Relaxed structures from a DFT study of these cases:
- the reaction O-H* + Hf(OtBu)4 → O-Hf(OtBu)3* + tBuOH (Hf(OtBu)4 = tetrakis(tert-butoxo)hafnium) at a full inhibitor layer of acetic acid (bound by AcOH + OH* → C2H3O2* + H2O; 3.4 per nm²), less one molecule per cell, on amorphous SiO2 with 4.1 OH per nm²
- tetrakis(tert-butoxo)hafnium adsorbed on a full inhibitor layer of acetic acid (bound by AcOH + OH* → C2H3O2* + H2O; 3.4 per nm²), less one molecule per cell, on amorphous SiO2 with 4.1 OH per nm²
- the reaction [C2H3O2]* + Hf(OtBu)4 → OtBu* + [C2H3O2]Hf(OtBu)3 (Hf(OtBu)4 = tetrakis(tert-butoxo)hafnium) at a full inhibitor layer of acetic acid (bound by AcOH + OH* → C2H3O2* + H2O; 3.4 per nm²), less one molecule per cell, on amorphous SiO2 with 4.1 OH per nm²
- the reaction [C2H3O2]* + Hf(OtBu)4 → OtBu* + [C2H3O2]Hf(OtBu)3 (Hf(OtBu)4 = tetrakis(tert-butoxo)hafnium) at a full inhibitor layer of acetic acid (bound by AcOH + OH* → C2H3O2* + H2O; 3.4 per nm²) on amorphous SiO2 with 4.1 OH per nm²
- the reaction O-H* + Hf(OtBu)4 → O-Hf(OtBu)3* + tBuOH (Hf(OtBu)4 = tetrakis(tert-butoxo)hafnium) at a full inhibitor layer of acetic acid (bound by AcOH + OH* → C2H3O2* + H2O; 3.4 per nm²) on amorphous SiO2 with 4.1 OH per nm²
- tetrakis(tert-butoxo)hafnium adsorbed on a full inhibitor layer of acetic acid (bound by AcOH + OH* → C2H3O2* + H2O; 3.4 per nm²) on amorphous SiO2 with 4.1 OH per nm²

They can include metastable forms and reference structures, such as a clean host or a free molecule. Learned potentials proposed many of the starting structures, and made any amorphous part.

A slab (C22H48HfO68Si29), relaxed in r2SCAN+rVV10 with the first 34 atoms held:
168
Lattice="12.0481 0 0 -0.1842 12.0409 0 0 0 32.5" pbc="T T F"
H 6.495 8.504 6
H 1.397 2.37 6.221
H 5.891 4.253 6.189
H 11.44 11.547 6.236
O 0.269 11.591 6.618
O 0.771 2.226 6.933
O 8.161 3.645 7.092
H 10.633 4.226 7.212
Si 6.606 3.958 7.436
Si 6.571 8.685 7.449
Si 0.771 0.764 7.654
O 7.192 10.182 7.744
H 2.94 4.14 7.884
Si 9.444 3.98 8.027
O 5.941 2.668 8.148
O 7.549 7.546 8.092
O 5.076 8.57 8.086
O 2.237 0.405 8.21
O 6.488 5.182 8.481
O 9.145 0.083 8.704
O 11.695 0.874 8.784
O 9.067 5.368 8.81
O 3.884 10.753 8.875
O 9.703 2.679 8.951
Si 7.654 6.183 8.968
Si 7.948 10.878 9.001
Si 3.326 0.06 9.347
Si 10.2 1.178 9.301
Si 4.285 9.267 9.312
O 8.806 9.659 9.647
O 2.968 8.441 9.835
O 6.863 11.426 10.101
O 5.329 9.28 10.562
O 2.308 11.819 10.685
Si 3.01 4.296 9.326
O 3.026 5.891 9.454
O 4.476 1.162 9.661
Si 5.356 2.518 9.658
O 4.375 3.744 9.992
O 1.8 3.579 10.135
O 7.336 6.403 10.545
Si 2.847 7.019 10.566
O 6.54 2.655 10.774
O 10.321 1.084 10.911
O 1.398 6.768 11.249
Si 9.203 9.465 11.215
O 10.699 9.96 11.493
O 11.748 3.25 11.565
O 4.122 7.037 11.583
O 9.064 3.179 11.736
Si 1.319 3.306 11.661
O 8.991 7.958 11.731
Si 7.108 11.48 11.708
Si 10.463 2.354 11.917
Si 4.958 8.408 11.919
Si 7.612 2.487 11.968
Si 7.659 7.065 11.982
Si 1.977 0.279 12.129
O 7.86 0.894 12.114
O 8.22 10.397 12.084
O 1.968 1.916 12.22
O 0.279 11.818 12.289
O 6.397 7.966 12.492
O 1.725 4.579 12.606
Si 1.19 6.121 12.732
O 5.864 11.189 12.699
Si 11.4 10.614 12.793
O 3.994 9.236 12.914
O 7.94 6.016 13.186
O 2.714 11.57 13.22
O 11.714 6.133 13.305
O 10.687 1.854 13.44
O 0.2 9.397 13.43
O 7.164 2.96 13.466
O 1.946 7.243 13.645
O 10.291 11.274 13.811
Si 3.332 10.276 13.973
Si 5.859 11.373 14.328
Si 10.189 0.7 14.447
H 5.66 5.706 14.404
Si 1.152 8.476 14.367
O 6.083 0.911 14.598
H 4.209 6.725 14.603
Si 7.295 1.941 14.727
Si 8.255 6.38 14.756
Si 11.245 6.544 14.82
O 9.735 7.052 14.784
O 8.683 1.13 14.866
O 2.282 9.479 14.919
O 7.178 10.59 14.927
O 4.489 10.831 14.933
H 4.522 3.005 15.098
C 5.13 6.382 15.075
O 0.939 0.187 15.219
O 7.253 7.605 15.228
O 1.499 4.979 15.441
O 0.141 7.74 15.41
C 5.93 7.578 15.511
O 8.15 5.213 15.818
O 11.341 5.187 15.776
O 10.924 0.686 15.932
H 9.252 9.626 15.914
C 0.484 4.579 15.963
H 4.839 5.844 15.98
C 0.135 0.219 16.117
O 7.061 2.763 16.127
O 5.437 8.5 16.106
C 4.623 2.868 16.177
C 7.432 10.723 16.26
H 4.506 1.8 16.369
H 1.02 2.599 16.414
C 5.966 3.32 16.639
H 3.857 3.446 16.688
C 8.605 9.938 16.731
C 0.426 3.392 16.866
O 6.759 11.444 16.957
H 11.455 3.067 17.055
H 8.233 9.04 17.232
O 6.103 4.179 17.492
H 9.143 10.537 17.464
C 0.197 11.804 17.515
H 11.407 8.364 17.739
H 11.667 10.892 17.688
H 1.253 11.591 17.656
H 0.899 3.662 17.812
Hf 8.131 5.332 17.866
H 4.37 7.311 17.925
H 9.419 1.456 18.077
O 9.74 6.405 18.134
H 0.024 0.505 18.228
H 0.364 6.088 18.196
H 6.986 1.599 18.604
O 6.855 6.565 18.593
H 5.999 9.067 18.606
H 4.346 5.736 18.756
C 11.023 8.328 18.76
H 10.152 8.979 18.837
O 8.56 3.786 18.924
C 4.485 6.811 18.887
C 9.633 1.673 19.125
C 11.872 6.005 19.141
C 10.633 6.896 19.118
H 10.612 2.154 19.193
H 11.568 4.967 19.292
H 11.795 8.699 19.439
C 5.869 7.092 19.467
C 7.194 1.935 19.62
H 3.71 7.183 19.561
C 6.1 8.595 19.584
H 9.667 0.731 19.677
C 8.565 2.602 19.696
H 6.419 2.636 19.936
H 0.502 6.295 19.946
H 7.101 8.797 19.971
H 7.159 1.058 20.269
H 5.372 9.047 20.263
H 9.045 7.491 20.447
C 9.942 6.871 20.48
H 5.877 5.325 20.707
H 9.649 5.85 20.736
C 6.02 6.402 20.821
C 8.897 2.979 21.137
H 9.873 3.466 21.185
H 7.016 6.577 21.232
H 10.6 7.251 21.264
H 8.146 3.669 21.527
H 5.281 6.776 21.533
H 8.919 2.094 21.776

A slab (C26H58HfO69Si29), relaxed in r2SCAN+rVV10 with the first 34 atoms held:
183
Lattice="12.0481 0 0 -0.1842 12.0409 0 0 0 32.5" pbc="T T F"
H 6.495 8.504 6
H 1.397 2.37 6.221
H 5.891 4.253 6.189
H 11.44 11.547 6.236
O 0.269 11.591 6.618
O 0.771 2.226 6.933
O 8.161 3.645 7.092
H 10.633 4.226 7.212
Si 6.606 3.958 7.436
Si 6.571 8.685 7.449
Si 0.771 0.764 7.654
O 7.192 10.182 7.744
H 2.94 4.14 7.884
Si 9.444 3.98 8.027
O 5.941 2.668 8.148
O 7.549 7.546 8.092
O 5.076 8.57 8.086
O 2.237 0.405 8.21
O 6.488 5.182 8.481
O 9.145 0.083 8.704
O 11.695 0.874 8.784
O 9.067 5.368 8.81
O 3.884 10.753 8.875
O 9.703 2.679 8.951
Si 7.654 6.183 8.968
Si 7.948 10.878 9.001
Si 3.326 0.06 9.347
Si 10.2 1.178 9.301
Si 4.285 9.267 9.312
O 8.806 9.659 9.647
O 2.968 8.441 9.835
O 6.863 11.426 10.101
O 5.329 9.28 10.562
O 2.308 11.819 10.685
Si 3.004 4.301 9.332
O 2.977 5.893 9.487
O 4.474 1.168 9.662
Si 5.357 2.523 9.661
O 4.38 3.757 9.985
O 1.803 3.578 10.146
O 7.318 6.453 10.528
Si 2.831 7.032 10.595
O 6.547 2.661 10.777
O 10.314 1.068 10.904
Si 9.219 9.478 11.21
O 1.393 6.818 11.319
O 11.741 3.243 11.537
O 10.712 9.984 11.466
O 4.127 7.036 11.587
Si 1.313 3.309 11.669
O 9.008 7.969 11.736
Si 7.11 11.467 11.71
O 9.067 3.156 11.83
Si 10.487 2.316 11.917
Si 4.955 8.411 11.922
Si 7.588 2.447 11.993
Si 7.655 7.107 11.962
Si 2.012 0.294 12.14
O 7.89 0.873 12.064
O 8.221 10.384 12.087
O 1.985 1.93 12.222
O 0.315 11.83 12.273
O 6.4 7.989 12.514
O 1.684 4.588 12.624
O 5.888 11.217 12.742
Si 1.154 6.13 12.781
Si 11.458 10.606 12.76
O 3.97 9.24 12.889
O 7.928 5.997 13.092
O 2.775 11.602 13.229
O 0.304 9.379 13.3
O 10.758 1.808 13.415
O 11.702 6.115 13.414
O 7.102 2.86 13.487
H 9.314 3.895 13.542
O 1.921 7.182 13.767
O 10.38 11.234 13.825
Si 3.349 10.282 13.973
Si 10.257 0.673 14.441
O 9.331 4.244 14.444
Si 1.144 8.496 14.376
Si 5.909 11.345 14.382
Si 8.604 5.678 14.521
H 3.553 5.071 14.603
O 6.141 0.849 14.782
O 8.714 1.012 14.755
Si 7.357 1.908 14.802
O 2.277 9.508 14.914
O 7.227 10.499 14.922
Si 11.299 6.512 14.971
O 9.689 6.804 14.96
O 4.555 10.709 14.95
O 1.014 0.371 15.153
H 7.045 8.033 15.2
H 2.034 4.594 15.371
H 5.342 7.563 15.359
O 0.022 7.904 15.386
C 3.121 4.597 15.482
H 3.452 3.563 15.57
O 7.473 5.558 15.702
H 9.639 10.159 15.753
O 10.992 0.755 15.915
O 11.744 5.313 15.93
C 6.295 7.65 15.888
C 0.264 0.506 16.09
O 7.208 2.772 16.155
C 7.614 10.646 16.226
C 6.637 6.301 16.411
H 8.746 8.877 16.513
C 8.902 9.957 16.527
C 3.469 5.361 16.717
O 3.67 6.616 16.675
H 6.132 8.334 16.723
H 11.752 2.978 17.002
H 9.586 4.205 16.992
O 6.943 11.267 17.01
C 7.55 2.342 17.433
C 11.527 5.07 17.361
O 6.166 5.818 17.429
C 0.66 0.393 17.523
H 1.224 3.789 17.473
H 9.544 5.927 17.463
H 9.259 10.26 17.508
C 0.148 3.739 17.643
C 10.036 4.968 17.625
H 2.987 9.848 17.616
H 1.553 0.993 17.694
O 8.665 1.997 17.689
H 0.748 11.393 17.71
O 3.59 4.76 17.828
H 1.139 6.368 17.905
H 5.653 1.662 18.011
H 11.596 7.135 17.977
H 11.905 0.691 18.191
C 0.091 6.205 18.156
H 5.907 3.377 18.302
C 6.386 2.399 18.352
H 8.346 7.867 18.408
H 0.763 9.067 18.458
C 3.294 10.049 18.645
H -0.021 3.454 18.683
H 9.867 4.683 18.665
H 4.377 9.927 18.715
Hf 4.441 6.608 18.847
H 3.05 11.087 18.888
H 7.228 10.092 19.114
H 0.031 5.983 19.224
O 2.94 7.755 19.244
O 5.872 7.852 19.295
H 6.697 2.165 19.365
H 8.108 6.43 19.412
C 8.232 7.514 19.434
C 1.08 9.223 19.492
C 2.595 9.084 19.602
H 0.757 10.215 19.817
H 2.07 4.488 20.017
H 9.148 7.75 19.981
H 3.993 2.898 20.101
C 7.012 8.164 20.082
H 0.587 8.477 20.118
C 7.162 9.681 20.121
O 4.518 5.468 20.398
H 6.296 10.131 20.611
H 8.057 9.967 20.679
C 2.293 4.826 21.031
C 3.044 9.329 21.04
C 4.212 3.216 21.122
H 2.005 5.876 21.115
H 4.123 9.185 21.115
H 5.284 3.115 21.296
C 3.786 4.668 21.312
H 2.803 10.345 21.361
H 6.686 6.527 21.455
C 6.827 7.607 21.491
H 1.699 4.239 21.735
H 2.552 8.624 21.713
H 3.684 2.56 21.817
H 5.945 8.045 21.962
H 7.698 7.834 22.109
C 4.117 5.149 22.722
H 3.844 6.201 22.83
H 5.187 5.051 22.914
H 3.574 4.568 23.47

A slab (C12H28O64Si29), relaxed in r2SCAN+rVV10 with the first 34 atoms held:
133
Lattice="12.0481 0 0 -0.1842 12.0409 0 0 0 32.5" pbc="T T F"
H 6.495 8.504 6
H 1.397 2.37 6.221
H 5.891 4.253 6.189
H 11.44 11.547 6.236
O 0.269 11.591 6.618
O 0.771 2.226 6.933
O 8.161 3.645 7.092
H 10.633 4.226 7.212
Si 6.606 3.958 7.436
Si 6.571 8.685 7.449
Si 0.771 0.764 7.654
O 7.192 10.182 7.744
H 2.94 4.14 7.884
Si 9.444 3.98 8.027
O 5.941 2.668 8.148
O 7.549 7.546 8.092
O 5.076 8.57 8.086
O 2.237 0.405 8.21
O 6.488 5.182 8.481
O 9.145 0.083 8.704
O 11.695 0.874 8.784
O 9.067 5.368 8.81
O 3.884 10.753 8.875
O 9.703 2.679 8.951
Si 7.654 6.183 8.968
Si 7.948 10.878 9.001
Si 3.326 0.06 9.347
Si 10.2 1.178 9.301
Si 4.285 9.267 9.312
O 8.806 9.659 9.647
O 2.968 8.441 9.835
O 6.863 11.426 10.101
O 5.329 9.28 10.562
O 2.308 11.819 10.685
Si 3.013 4.3 9.332
O 3.022 5.895 9.466
O 4.477 1.162 9.661
Si 5.36 2.515 9.659
O 4.381 3.744 9.992
O 1.803 3.604 10.159
O 7.32 6.453 10.527
Si 2.854 7.023 10.579
O 6.558 2.644 10.764
O 10.319 1.076 10.905
Si 9.209 9.479 11.213
O 1.414 6.789 11.285
O 10.69 10.016 11.473
O 11.746 3.236 11.562
O 4.14 7.034 11.583
Si 1.318 3.311 11.681
O 9.019 7.966 11.731
Si 7.101 11.464 11.713
O 9.065 3.154 11.848
Si 10.485 2.315 11.932
Si 4.968 8.408 11.922
Si 7.594 2.43 11.984
Si 7.671 7.097 11.964
Si 2.001 0.292 12.136
O 7.913 0.86 12.059
O 8.19 10.361 12.092
O 1.995 1.929 12.219
O 0.295 11.856 12.286
O 6.409 7.975 12.516
O 1.692 4.58 12.649
Si 1.154 6.123 12.749
O 5.872 11.25 12.744
Si 11.439 10.626 12.77
O 3.983 9.238 12.889
O 7.967 5.977 13.076
O 2.745 11.588 13.23
O 11.676 6.155 13.307
O 0.302 9.398 13.279
O 10.739 1.801 13.434
O 7.057 2.825 13.463
H 9.273 3.878 13.652
O 1.912 7.175 13.743
O 10.359 11.231 13.849
Si 3.336 10.272 13.967
H 5.667 4.72 14.073
H 5.202 6.406 14.239
Si 1.127 8.493 14.341
Si 5.889 11.338 14.388
Si 10.226 0.669 14.461
O 9.185 4.209 14.556
Si 8.55 5.698 14.563
O 6.132 0.832 14.827
O 8.688 1.028 14.78
Si 7.326 1.914 14.805
C 5.251 5.451 14.767
Si 11.321 6.484 14.891
O 2.274 9.476 14.901
O 7.162 10.424 14.906
O 9.723 6.741 14.973
O 4.521 10.727 14.952
H 4.25 5.156 15.072
O 0.963 0.222 15.267
O 0.008 7.887 15.342
O 11.904 5.252 15.725
O 7.433 5.902 15.726
H 9.42 9.586 15.777
O 10.946 0.775 15.941
C 6.12 5.604 15.974
O 7.14 2.849 16.107
C 0.196 0.462 16.167
C 7.517 10.442 16.23
H 8.25 8.471 16.447
C 8.628 9.494 16.522
H 1.192 3.252 16.597
H 10.682 3.234 16.859
H 2.098 4.717 17.003
O 6.955 11.151 17.022
C -0.049 4.927 17.138
O 5.744 5.542 17.109
C 1.229 4.112 17.268
C 7.303 2.423 17.429
H 9.861 4.699 17.392
C 10.774 4.109 17.501
H 9.005 9.668 17.525
C 0.518 0.436 17.623
H 5.341 1.697 17.645
H 0.895 6.8 17.693
H 1.593 0.371 17.767
H 11.175 6.802 17.849
O 8.383 2.149 17.852
C 0.03 6.198 17.972
H 0.102 1.315 18.113
H 5.546 3.387 18.108
H -0.15 11.605 18.069
C 6.005 2.398 18.155
H 1.355 3.759 18.292
H 10.828 3.774 18.539
H 0.115 5.936 19.027
H 6.162 2.088 19.184

A molecule (C14H30HfO5), relaxed in r2SCAN+rVV10:
50
C14H30HfO5
C -0.246 -2.196 -4.438
C -0.175 -1.445 -3.151
O -0.325 -0.192 -3.1
O 0.037 -2.077 -2.058
H 0.663 -2.785 -4.56
H -0.378 -1.519 -5.276
H -1.077 -2.901 -4.389
Hf -0.055 -0.235 -0.862
C -3.487 0.763 1.083
C -2.732 1.479 -0.031
C -2.042 2.73 0.504
C -3.665 1.827 -1.186
O -1.74 0.601 -0.527
H -2.801 0.495 1.889
H -4.275 1.399 1.492
H -3.943 -0.152 0.699
H -2.772 3.45 0.879
H -1.367 2.465 1.32
H -1.46 3.204 -0.288
H -3.104 2.306 -1.989
H -4.126 0.921 -1.581
H -4.455 2.505 -0.857
C -0.011 -3.613 1.016
C 0.3 -2.283 1.698
C -0.756 -1.957 2.75
C 1.692 -2.311 2.322
O 0.276 -1.262 0.722
H 0.009 -4.433 1.736
H -1 -3.577 0.555
H 0.72 -3.813 0.231
H -1.743 -1.908 2.286
H -0.541 -0.989 3.208
H -0.776 -2.717 3.533
H 1.757 -3.079 3.095
H 2.441 -2.525 1.557
H 1.921 -1.344 2.772
C 3.606 0.587 -0.063
C 2.509 1.631 -0.243
C 2.978 2.767 -1.144
C 2.048 2.165 1.11
O 1.402 1.007 -0.878
H 4.485 1.022 0.417
H 3.241 -0.233 0.557
H 3.904 0.186 -1.033
H 3.833 3.284 -0.704
H 2.171 3.486 -1.291
H 3.271 2.375 -2.119
H 2.871 2.647 1.641
H 1.669 1.345 1.724
H 1.249 2.896 0.971

A slab (C24H56HfO68Si29), relaxed in r2SCAN+rVV10 with the first 34 atoms held:
178
Lattice="12.0481 0 0 -0.1842 12.0409 0 0 0 32.5" pbc="T T F"
H 6.495 8.504 6
H 1.397 2.37 6.221
H 5.891 4.253 6.189
H 11.44 11.547 6.236
O 0.269 11.591 6.618
O 0.771 2.226 6.933
O 8.161 3.645 7.092
H 10.633 4.226 7.212
Si 6.606 3.958 7.436
Si 6.571 8.685 7.449
Si 0.771 0.764 7.654
O 7.192 10.182 7.744
H 2.94 4.14 7.884
Si 9.444 3.98 8.027
O 5.941 2.668 8.148
O 7.549 7.546 8.092
O 5.076 8.57 8.086
O 2.237 0.405 8.21
O 6.488 5.182 8.481
O 9.145 0.083 8.704
O 11.695 0.874 8.784
O 9.067 5.368 8.81
O 3.884 10.753 8.875
O 9.703 2.679 8.951
Si 7.654 6.183 8.968
Si 7.948 10.878 9.001
Si 3.326 0.06 9.347
Si 10.2 1.178 9.301
Si 4.285 9.267 9.312
O 8.806 9.659 9.647
O 2.968 8.441 9.835
O 6.863 11.426 10.101
O 5.329 9.28 10.562
O 2.308 11.819 10.685
Si 2.999 4.299 9.327
O 3.011 5.894 9.467
O 4.473 1.163 9.663
Si 5.352 2.522 9.659
O 4.365 3.745 9.988
O 1.783 3.587 10.13
O 7.317 6.456 10.527
Si 2.846 7.023 10.58
O 6.531 2.665 10.776
O 10.341 1.103 10.905
Si 9.2 9.478 11.215
O 1.413 6.776 11.296
O 10.695 9.989 11.464
O 11.737 3.284 11.579
O 4.132 7.041 11.588
Si 1.308 3.32 11.66
Si 7.108 11.49 11.71
O 9.047 3.178 11.764
O 9.001 7.971 11.75
Si 10.459 2.364 11.931
Si 4.966 8.41 11.921
O 7.903 0.89 12.046
Si 7.6 2.47 11.972
Si 7.661 7.086 11.97
Si 1.999 0.296 12.127
O 8.197 10.384 12.091
O 1.964 1.926 12.203
O 0.319 11.811 12.33
O 6.399 7.964 12.526
O 1.762 4.571 12.612
O 5.874 11.282 12.743
Si 1.235 6.108 12.778
Si 11.433 10.586 12.77
O 3.993 9.267 12.885
O 7.95 5.952 13.076
O 0.252 9.343 13.321
O 2.741 11.629 13.253
O 10.741 1.798 13.41
O 11.77 6.082 13.384
O 7.067 2.848 13.468
O 1.984 7.236 13.693
O 10.378 11.214 13.841
Si 3.346 10.297 13.958
H 5.65 4.755 14.127
Si 10.265 0.657 14.449
H 5.194 6.425 14.404
Si 1.161 8.482 14.351
Si 5.885 11.38 14.383
O 9.25 4.222 14.524
Si 8.587 5.683 14.533
O 8.694 0.974 14.707
O 6.125 0.876 14.834
Si 7.369 1.893 14.76
C 5.269 5.444 14.882
Si 11.317 6.5 14.9
O 9.731 6.788 14.887
O 2.264 9.526 14.893
O 7.139 10.448 14.901
O 4.517 10.771 14.949
H 4.286 5.133 15.226
H 9.524 3.83 15.384
O 0.103 7.811 15.392
O 1.672 5.058 15.475
H 9.431 9.532 15.493
O 7.491 5.871 15.746
O 11.06 0.719 15.853
O 11.547 5.254 15.97
C 6.214 5.544 16.032
C 0.708 4.645 16.076
O 7.37 2.728 16.176
C 7.675 10.538 16.151
H 0.465 2.582 16.271
H 8.328 8.559 16.45
C 8.769 9.554 16.357
H 10.727 1.384 16.47
O 9.505 2.901 16.818
C 0.69 3.429 16.926
H 5.554 8.179 16.918
H 3.406 6.844 16.998
O 7.267 11.332 16.962
C 8.349 2.635 17.113
H 3.954 3.128 17.166
O 5.88 5.404 17.185
H 4.705 9.7 17.239
H 1.677 3.266 17.343
H 2.468 8.322 17.297
H 9.318 9.788 17.264
H 5.015 1.768 17.549
H 3.268 1.585 17.733
H 11.976 3.481 17.699
H 9.541 6.763 17.707
C 5.174 8.835 17.708
C 4.101 2.285 17.846
C 3.033 7.517 17.772
H 7.604 1.129 18.329
H 6.018 9.182 18.307
C 7.897 2.179 18.435
H 2.356 6.954 18.42
H 10.192 4.484 18.619
C 4.189 8.081 18.597
H 7.001 2.728 18.741
C 9.56 7.153 18.727
H 8.828 7.96 18.801
H 10.553 7.561 18.932
H 2.774 4.381 19.069
H 8.694 2.282 19.164
O 4.863 7.013 19.217
H 3.127 9.862 19.24
C 4.216 2.784 19.287
O 7.92 5.547 19.338
O 5.298 3.688 19.356
C 10.2 4.905 19.625
Hf 5.988 5.498 19.633
H 2.07 2.87 19.691
C 2.948 3.52 19.72
C 9.19 6.047 19.71
C 3.655 9.015 19.682
H 5.4 1.087 19.922
H 11.209 5.258 19.853
H 3.668 0.902 20.226
C 4.496 1.615 20.23
H 9.941 4.119 20.337
H 2.968 8.476 20.337
H 4.48 9.397 20.287
H 3.068 3.887 20.742
C 9.132 6.599 21.13
H 4.638 1.981 21.247
H 8.408 7.414 21.19
H 10.108 6.977 21.443
O 5.918 5.601 21.554
H 8.815 5.819 21.824
H 3.407 6.243 22.062
H 4.435 7.654 22.325
C 4.146 6.685 22.733
H 4.211 3.954 22.753
C 5.369 5.777 22.84
H 6.743 7.375 23.317
H 5.843 3.747 23.403
C 4.974 4.407 23.387
C 6.427 6.418 23.735
H 3.683 6.838 23.71
H 7.301 5.768 23.81
H 4.577 4.489 24.401
H 6.036 6.588 24.74

A slab (C24H56HfO68Si29), relaxed in r2SCAN+rVV10 with the first 34 atoms held:
178
Lattice="12.0481 0 0 -0.1842 12.0409 0 0 0 32.5" pbc="T T F"
H 6.495 8.504 6
H 1.397 2.37 6.221
H 5.891 4.253 6.189
H 11.44 11.547 6.236
O 0.269 11.591 6.618
O 0.771 2.226 6.933
O 8.161 3.645 7.092
H 10.633 4.226 7.212
Si 6.606 3.958 7.436
Si 6.571 8.685 7.449
Si 0.771 0.764 7.654
O 7.192 10.182 7.744
H 2.94 4.14 7.884
Si 9.444 3.98 8.027
O 5.941 2.668 8.148
O 7.549 7.546 8.092
O 5.076 8.57 8.086
O 2.237 0.405 8.21
O 6.488 5.182 8.481
O 9.145 0.083 8.704
O 11.695 0.874 8.784
O 9.067 5.368 8.81
O 3.884 10.753 8.875
O 9.703 2.679 8.951
Si 7.654 6.183 8.968
Si 7.948 10.878 9.001
Si 3.326 0.06 9.347
Si 10.2 1.178 9.301
Si 4.285 9.267 9.312
O 8.806 9.659 9.647
O 2.968 8.441 9.835
O 6.863 11.426 10.101
O 5.329 9.28 10.562
O 2.308 11.819 10.685
Si 2.997 4.295 9.327
O 2.997 5.889 9.478
O 4.473 1.163 9.662
Si 5.352 2.522 9.66
O 4.366 3.746 9.988
O 1.782 3.568 10.118
O 7.307 6.463 10.521
Si 2.844 7.026 10.584
O 6.526 2.657 10.784
O 10.336 1.097 10.904
Si 9.2 9.476 11.215
O 1.412 6.8 11.307
O 10.69 9.997 11.469
O 11.733 3.276 11.569
O 4.133 7.042 11.588
Si 1.305 3.312 11.65
O 9 7.967 11.746
Si 7.107 11.483 11.713
O 9.042 3.175 11.76
Si 10.455 2.36 11.926
Si 4.964 8.412 11.922
Si 7.599 2.461 11.977
Si 7.656 7.088 11.963
Si 2.002 0.297 12.128
O 7.904 0.882 12.055
O 8.197 10.377 12.093
O 1.967 1.926 12.203
O 0.319 11.817 12.33
O 6.399 7.968 12.527
O 1.755 4.574 12.586
Si 1.223 6.103 12.773
Si 11.438 10.589 12.771
O 5.884 11.267 12.759
O 3.988 9.263 12.885
O 7.935 5.935 13.051
O 0.273 9.341 13.29
O 2.744 11.628 13.255
O 10.728 1.797 13.404
O 11.746 6.093 13.351
O 7.079 2.831 13.48
O 1.972 7.206 13.721
O 10.398 11.21 13.864
Si 3.345 10.295 13.962
H 5.661 4.65 14.107
H 5.172 6.326 14.248
Si 1.156 8.48 14.338
Si 5.893 11.363 14.4
Si 10.288 0.66 14.462
O 9.228 4.237 14.541
Si 8.557 5.694 14.518
O 8.716 0.966 14.749
O 6.145 0.86 14.848
Si 7.387 1.88 14.773
C 5.248 5.386 14.799
Si 11.282 6.518 14.86
O 9.697 6.809 14.852
O 2.258 9.522 14.888
O 7.14 10.427 14.939
O 4.519 10.755 14.956
H 4.261 5.085 15.141
H 9.505 3.863 15.407
O 1.605 4.863 15.425
O 0.066 7.827 15.36
O 7.438 5.901 15.706
H 9.356 9.428 15.666
O 11.122 0.753 15.841
O 11.52 5.301 15.949
C 6.157 5.584 15.965
O 7.373 2.733 16.181
C 0.662 4.688 16.158
C 7.591 10.488 16.226
H 10.842 1.458 16.437
H 3.666 7.344 16.51
C 8.655 9.484 16.497
H 8.189 8.498 16.594
O 9.496 2.953 16.854
O 7.139 11.275 17.02
C 8.34 2.669 17.13
O 5.779 5.52 17.113
H 2.03 7.728 17.08
H 1.474 3.135 17.359
H 3.879 3.286 17.394
C 0.65 3.841 17.381
C 2.982 7.271 17.358
H 9.164 9.727 17.425
H 11.736 3.348 17.503
H 4.812 9.33 17.492
H 2.813 6.211 17.561
H 5.022 1.975 17.714
H 9.876 7.174 17.767
H 3.211 9.976 17.871
H 10.165 5.45 18.022
H 3.308 1.74 18.07
C 4.121 2.471 18.081
H 0.773 4.503 18.242
C 4.032 9.367 18.256
H 7.441 1.237 18.351
C 7.868 2.238 18.455
C 10.139 6.422 18.514
C 3.564 7.955 18.593
H 7.057 2.898 18.791
H 11.138 6.65 18.899
O 7.859 6.056 19.038
O 4.669 7.211 19.045
H 4.446 9.85 19.143
H 8.687 2.236 19.168
H 2.858 4.577 19.339
O 5.402 3.96 19.441
H 1.635 8.56 19.394
C 4.344 3.022 19.49
Hf 5.958 5.839 19.484
C 9.101 6.395 19.628
H 8.64 8.503 19.574
C 2.512 7.986 19.703
H 2.194 6.969 19.947
H 2.23 3.062 20.022
C 3.091 3.734 19.995
H 5.618 1.377 20.102
H 9.565 4.357 20.163
C 8.986 7.761 20.298
H 3.919 1.172 20.543
C 4.727 1.901 20.453
H 2.924 8.441 20.604
C 9.471 5.327 20.656
H 9.948 8.088 20.701
H 3.262 4.121 21.001
H 10.422 5.558 21.144
H 8.263 7.714 21.113
H 4.937 2.316 21.441
H 8.694 5.257 21.419
O 6.057 6.119 21.39
H 4.861 8.413 21.803
H 3.586 6.286 22.317
H 6.54 8.582 22.331
C 5.575 8.137 22.581
C 5.691 6.616 22.658
C 4.348 6.003 23.047
H 4.428 4.914 23.063
H 7.732 6.64 23.372
H 5.239 8.554 23.532
H 6.872 5.124 23.679
C 6.77 6.21 23.659
H 4.028 6.343 24.034
H 6.523 6.557 24.664
